Relaxed point defects in Sr2BeS3 (Pnma)

Each is one defect in a periodic cell, named by the atoms that it adds and removes. Nearby atoms may have rearranged, and its site needn't be the most stable one. Unless it was free, the lattice is the bulk crystal's, which may come from another functional.

V in place of one Sr atom (Be12S36Sr23V, charge +3, atomic moments summing to 1.8 μB), relaxed in r2SCAN:
72
Lattice="11.3617 0 0 0 11.8639 0 0 0 11.8944" pbc="T T T"
Sr 7.648 0.977 0.204
Sr 7.626 4.974 0.374
Sr 7.63 8.85 0.372
S 1.573 0.982 0.725
S 1.578 4.918 0.682
S 1.582 8.907 0.682
S 4.942 0.984 1.687
S 4.937 4.956 1.665
S 4.94 8.877 1.664
Sr 11.283 2.963 2.134
Sr 11.258 6.915 2.061
Sr 11.288 10.856 2.135
Be 2.94 0.984 2.312
Be 2.918 4.993 2.268
Be 2.921 8.846 2.27
S 8.293 2.888 2.541
S 8.3 10.922 2.54
S 8.261 6.912 2.579
S 2.579 6.91 3.395
S 2.606 2.965 3.486
S 2.611 10.851 3.487
Be 8.781 0.972 3.617
Be 8.62 4.97 3.707
Be 8.623 8.862 3.702
Sr 5.543 3.003 3.82
Sr 5.553 10.837 3.821
Sr 5.561 6.913 3.878
S 10.633 4.961 4.269
S 10.637 8.856 4.269
S 10.683 0.978 4.355
S 7.269 1 5.197
S 7.265 4.912 5.262
S 7.268 8.919 5.26
Sr 2.053 0.975 5.736
Sr 1.959 4.951 5.696
Sr 1.956 8.858 5.69
Sr 9.474 3.055 6.15
Sr 9.397 6.911 6.176
Sr 9.493 10.759 6.15
S 4.135 6.91 6.604
S 4.358 2.678 6.871
S 4.356 11.148 6.879
S 7.626 0.954 7.267
S 0.822 2.925 7.646
S 0.768 6.908 7.617
S 0.826 10.892 7.646
Sr 5.838 4.925 8.004
Sr 5.841 8.901 8.002
Be 2.788 6.892 8.182
V 5.376 0.987 8.327
Be 2.83 2.987 8.292
Be 2.826 10.79 8.273
S 8.797 5.026 8.494
S 8.797 8.793 8.494
S 3.15 4.926 9.329
S 3.153 8.905 9.33
S 3.225 1.006 9.478
Be 8.341 3.404 9.681
Be 8.455 6.911 9.695
Be 8.34 10.419 9.677
Sr 0.163 4.949 9.821
Sr 0.164 8.874 9.824
Sr 0.276 0.975 9.87
S 6.413 2.77 9.987
S 6.412 11.057 9.986
S 6.449 6.912 10.28
S 9.718 2.903 11.039
S 9.717 10.92 11.035
S 9.803 6.908 11.262
Sr 3.721 6.916 11.617
Sr 3.725 2.987 11.698
Sr 3.723 10.851 11.689

V in place of one Sr atom (Be12S36Sr23V, charge +1, atomic moments summing to 1.8 μB), loosely relaxed in r2SCAN:
72
Lattice="11.3617 0 0 0 11.8639 0 0 0 11.8944" pbc="T T T"
Sr 7.649 4.931 0.199
Sr 7.65 8.908 0.199
Sr 7.636 0.986 0.27
S 1.556 0.986 0.727
S 1.553 4.932 0.686
S 1.553 8.905 0.686
S 4.926 4.94 1.634
S 4.926 8.896 1.634
S 4.92 0.986 1.661
Sr 11.228 2.968 2.119
Sr 11.206 6.919 2.081
Sr 11.228 10.867 2.118
Be 2.923 0.985 2.293
Be 2.919 4.97 2.255
Be 2.919 8.866 2.254
S 8.26 3.001 2.494
S 8.233 6.918 2.492
S 8.26 10.835 2.494
S 2.562 6.918 3.384
S 2.611 2.981 3.48
S 2.611 10.854 3.481
Be 8.615 0.985 3.67
Be 8.578 4.961 3.65
Be 8.578 8.875 3.65
Sr 5.604 2.954 3.843
Sr 5.551 6.916 3.815
Sr 5.604 10.882 3.842
S 10.626 0.985 4.275
S 10.588 4.954 4.285
S 10.588 8.882 4.284
S 7.273 0.985 5.195
S 7.227 4.957 5.237
S 7.226 8.878 5.236
Sr 2.004 0.985 5.719
Sr 1.911 4.966 5.665
Sr 1.908 8.867 5.663
Sr 9.345 2.956 6.166
Sr 9.372 6.918 6.198
Sr 9.346 10.878 6.167
S 4.114 6.918 6.603
S 4.348 2.682 6.894
S 4.349 11.154 6.897
S 0.84 2.964 7.601
S 0.757 6.917 7.61
S 0.841 10.871 7.6
Sr 5.858 4.916 8.006
Sr 5.859 8.921 8.007
Be 2.773 6.915 8.183
Be 2.809 3.038 8.265
Be 2.809 10.788 8.259
V 5.347 0.989 8.431
S 8.797 0.987 8.406
S 8.793 4.924 8.481
S 8.793 8.908 8.48
S 3.141 4.943 9.338
S 3.141 8.894 9.338
S 3.174 0.992 9.483
Be 8.437 2.843 9.539
Be 8.436 10.999 9.54
Be 8.458 6.921 9.615
Sr 0.108 0.983 9.778
Sr 0.121 4.931 9.793
Sr 0.121 8.908 9.793
S 6.348 2.752 10.022
S 6.348 11.086 10.021
S 6.439 6.919 10.205
S 9.74 2.936 11.163
S 9.807 6.917 11.192
S 9.739 10.9 11.163
Sr 3.715 6.919 11.626
Sr 3.692 2.977 11.693
Sr 3.691 10.86 11.691

V in place of one Sr atom (Be12S36Sr23V, charge -1, atomic moments summing to 3 μB), loosely relaxed in r2SCAN:
72
Lattice="11.3617 0 0 0 11.8639 0 0 0 11.8944" pbc="T T T"
Sr 7.644 0.987 0.254
Sr 7.676 4.956 0.266
Sr 7.664 8.896 0.27
S 1.549 0.988 0.651
S 1.546 8.929 0.739
S 1.541 4.964 0.793
S 4.9 0.981 1.571
S 4.874 4.997 1.706
S 4.909 8.92 1.673
Sr 11.184 6.959 2.121
Sr 11.211 10.898 2.129
Sr 11.239 2.925 2.164
Be 2.935 5.388 2.179
Be 2.878 0.947 2.303
Be 2.912 8.933 2.295
S 8.202 3.01 2.52
S 8.211 10.846 2.525
S 8.21 6.927 2.555
S 2.539 7.002 3.442
S 2.545 10.913 3.483
S 2.5 2.593 3.603
Be 8.564 0.975 3.696
Be 8.55 4.909 3.7
Be 8.559 8.916 3.705
Sr 5.497 2.93 3.818
Sr 5.543 10.906 3.817
Sr 5.542 6.941 3.92
S 10.519 0.985 4.243
S 10.576 4.947 4.295
S 10.571 8.896 4.307
V 3.033 0.905 5.311
S 7.225 0.992 5.27
S 7.213 4.921 5.286
S 7.22 8.924 5.291
Sr 1.954 4.811 5.756
Sr 1.957 8.967 5.808
Sr 9.409 2.927 6.197
Sr 9.371 6.919 6.217
Sr 9.419 10.906 6.199
S 4.102 2.83 6.568
S 4.11 6.886 6.619
S 4.131 10.94 6.585
S 0.684 2.934 7.641
S 0.745 6.892 7.591
S 0.689 10.903 7.631
Be 2.579 2.302 7.797
Be 2.597 11.501 7.799
Sr 5.87 0.983 8.042
Sr 5.749 4.915 8.077
Sr 5.763 8.881 8.058
Be 2.807 6.897 8.327
S 8.786 0.988 8.518
S 8.8 4.934 8.503
S 8.802 8.891 8.5
S 3.102 0.984 9.317
S 3.143 8.733 9.391
S 3.147 5.112 9.462
Be 8.458 3 9.649
Be 8.457 10.843 9.643
Be 8.486 6.926 9.654
Sr 0.09 0.976 9.831
Sr 0.191 4.942 9.792
Sr 0.194 8.902 9.795
S 6.486 6.917 10.25
S 6.436 10.858 10.235
S 6.437 2.972 10.262
S 9.803 2.992 11.233
S 9.836 6.916 11.229
S 9.791 10.851 11.226
Sr 3.664 3.039 11.642
Sr 3.743 6.99 11.576
Sr 3.669 10.839 11.58

V in place of one Sr atom (Be12S36Sr23V, atomic moments summing to 2.5 μB), relaxed in r2SCAN:
72
Lattice="11.3617 0 0 0 11.8639 0 0 0 11.8944" pbc="T T T"
Sr 7.652 8.893 0.243
Sr 7.659 0.993 0.263
Sr 7.65 4.959 0.262
S 1.528 4.953 0.639
S 1.537 8.919 0.628
S 1.551 0.985 0.7
S 4.935 4.973 1.647
S 4.922 8.916 1.615
S 4.916 0.989 1.657
Sr 11.227 2.956 2.121
Sr 11.217 6.926 2.057
Sr 11.218 10.894 2.118
Be 2.887 4.908 2.24
Be 2.897 8.986 2.211
Be 2.894 0.991 2.289
S 8.204 2.988 2.535
S 8.226 6.931 2.54
S 8.202 10.85 2.526
S 2.582 3.029 3.328
S 2.546 6.909 3.349
S 2.581 10.818 3.354
Be 8.566 1.001 3.699
Be 8.552 4.922 3.682
Be 8.538 8.913 3.667
Sr 5.526 6.925 3.833
Sr 5.516 10.888 3.831
Sr 5.507 2.966 3.852
S 10.539 0.988 4.252
S 10.57 4.952 4.273
S 10.558 8.894 4.271
S 7.19 0.986 5.272
S 7.209 4.937 5.266
S 7.201 8.914 5.263
Sr 1.906 8.902 5.51
Sr 1.951 4.826 5.607
Sr 9.414 2.937 6.175
Sr 9.363 6.918 6.18
Sr 9.387 10.904 6.16
S 4.122 6.921 6.571
S 4.078 2.895 6.662
S 4.077 10.929 6.698
V 2.449 0.975 7.108
S 0.841 2.879 7.617
S 0.766 6.914 7.555
S 0.867 10.927 7.638
Sr 5.827 4.939 8.006
Sr 5.85 8.887 8.014
Sr 5.875 1.015 8.09
Be 2.776 6.869 8.136
Be 2.754 10.344 8.097
Be 2.828 3.182 8.338
S 8.85 0.978 8.49
S 8.826 4.927 8.471
S 8.828 8.917 8.467
S 3.145 1.273 9.434
S 3.141 5.04 9.353
S 3.145 8.797 9.359
Be 8.483 2.997 9.646
Be 8.47 6.913 9.627
Be 8.477 10.885 9.628
Sr 0.144 4.938 9.793
Sr 0.122 8.886 9.811
Sr 0.153 1.004 9.896
S 6.471 2.984 10.232
S 6.457 6.92 10.191
S 6.447 10.877 10.216
S 9.816 2.981 11.228
S 9.816 6.914 11.193
S 9.807 10.87 11.218
Sr 3.7 10.916 11.638
Sr 3.701 3.011 11.719
Sr 3.692 6.92 11.696

V in place of one Sr atom (Be12S36Sr23V, charge +2, atomic moments summing to 1 μB), loosely relaxed in r2SCAN:
72
Lattice="11.3617 0 0 0 11.8639 0 0 0 11.8944" pbc="T T T"
Sr 7.663 4.989 0.247
Sr 7.672 8.907 0.224
Sr 7.647 1.001 0.26
S 1.566 8.798 0.525
S 1.577 0.984 0.826
S 1.539 4.859 0.788
S 4.962 8.812 1.533
S 4.838 0.978 1.745
S 4.832 4.927 1.73
Sr 11.097 2.902 2.137
Be 2.927 5.467 2.076
Sr 11.188 6.926 2.07
Be 2.925 8.818 2.117
Sr 11.203 10.797 2.084
Be 2.886 0.528 2.363
S 8.127 3.013 2.513
S 8.224 6.903 2.546
S 8.181 10.832 2.497
S 2.597 10.534 3.256
S 2.538 6.964 3.391
Be 8.504 0.913 3.668
Be 8.533 4.925 3.664
Be 8.545 8.905 3.67
Sr 5.528 10.826 3.798
Sr 5.511 2.908 3.919
Sr 5.554 6.932 3.852
S 10.463 0.946 4.197
S 10.591 4.907 4.275
S 10.558 8.886 4.279
S 2.338 1.739 4.394
S 7.178 0.949 5.274
S 7.206 4.917 5.278
S 7.204 8.909 5.267
Sr 1.905 9.025 5.627
Sr 1.919 4.955 5.678
Sr 9.375 2.919 6.135
Sr 9.36 6.922 6.16
Sr 9.386 10.899 6.151
V 2.452 1.209 6.485
S 4.032 11.187 6.55
S 4.119 6.972 6.591
S 4.134 2.985 6.715
S 0.904 11.258 7.396
S 0.915 2.844 7.53
S 0.755 6.954 7.576
Sr 5.865 5 8.044
Sr 5.85 8.981 7.972
Sr 5.927 1.05 8.1
Be 2.749 7.052 8.093
Be 2.79 10.882 8.177
Be 2.834 3.164 8.336
S 8.869 1.031 8.494
S 8.858 4.932 8.467
S 8.843 8.953 8.451
S 3.114 9.025 9.212
S 3.141 1.07 9.324
S 3.124 4.974 9.384
Be 8.49 3.003 9.639
Be 8.505 6.945 9.596
Be 8.49 10.908 9.616
Sr 0.143 4.991 9.824
Sr 0.131 8.936 9.785
Sr 0.155 1.015 9.888
S 6.481 6.97 10.143
S 6.463 10.906 10.202
S 6.466 3.014 10.251
S 9.832 3.001 11.234
S 9.823 6.947 11.182
S 9.824 10.906 11.202
Sr 3.79 6.982 11.456
Sr 3.729 10.853 11.618
Sr 3.693 2.954 11.717

V in place of one Sr atom (Be12S36Sr23V, charge +4, atomic moments summing to 1 μB), loosely relaxed in r2SCAN:
72
Lattice="11.3617 0 0 0 11.8639 0 0 0 11.8944" pbc="T T T"
Sr 7.645 0.982 0.2
Sr 7.633 4.978 0.391
Sr 7.64 8.839 0.391
S 1.584 0.98 0.721
S 1.577 4.918 0.688
S 1.581 8.905 0.688
S 4.942 0.985 1.683
S 4.936 4.976 1.663
S 4.941 8.858 1.662
Sr 11.284 2.964 2.134
Sr 11.255 6.909 2.059
Sr 11.297 10.856 2.139
Be 2.944 0.984 2.318
Be 2.918 5.014 2.265
Be 2.922 8.823 2.267
S 8.307 10.935 2.549
S 8.294 2.872 2.555
S 8.26 6.911 2.6
S 2.575 6.912 3.396
S 2.607 2.962 3.498
S 2.617 10.854 3.502
Be 8.792 0.969 3.578
Be 8.612 4.979 3.724
Be 8.617 8.853 3.72
Sr 5.537 3.024 3.767
Sr 5.554 10.823 3.764
Sr 5.559 6.915 3.897
S 10.623 4.959 4.278
S 10.63 8.857 4.278
S 10.669 0.975 4.373
S 7.217 1.015 5.177
S 7.254 4.901 5.272
S 7.258 8.935 5.269
Sr 2.022 0.975 5.72
Sr 1.921 4.971 5.677
Sr 1.926 8.841 5.675
Sr 9.471 3.061 6.15
Sr 9.382 6.909 6.189
Sr 9.493 10.749 6.153
S 4.126 6.907 6.603
S 4.389 2.656 6.908
S 4.38 11.158 6.909
S 7.448 0.933 7.234
S 0.761 6.91 7.629
S 0.841 2.919 7.652
S 0.843 10.896 7.655
Sr 5.856 4.947 8.023
Sr 5.858 8.869 8.018
Be 2.777 6.893 8.168
V 5.321 0.967 8.257
Be 2.823 3.038 8.304
Be 2.816 10.752 8.296
S 8.803 5.018 8.498
S 8.803 8.8 8.496
S 3.158 4.914 9.327
S 3.162 8.909 9.331
S 3.272 0.993 9.487
Be 8.336 3.411 9.699
Be 8.458 6.909 9.705
Be 8.335 10.413 9.687
Sr 0.159 4.944 9.836
Sr 0.16 8.873 9.839
Sr 0.269 0.979 9.897
S 6.402 11.083 9.949
S 6.406 2.76 9.971
S 6.455 6.915 10.289
S 9.705 10.914 11.046
S 9.712 2.908 11.055
S 9.8 6.909 11.271
Sr 3.719 6.914 11.613
Sr 3.73 2.996 11.713
Sr 3.727 10.838 11.712
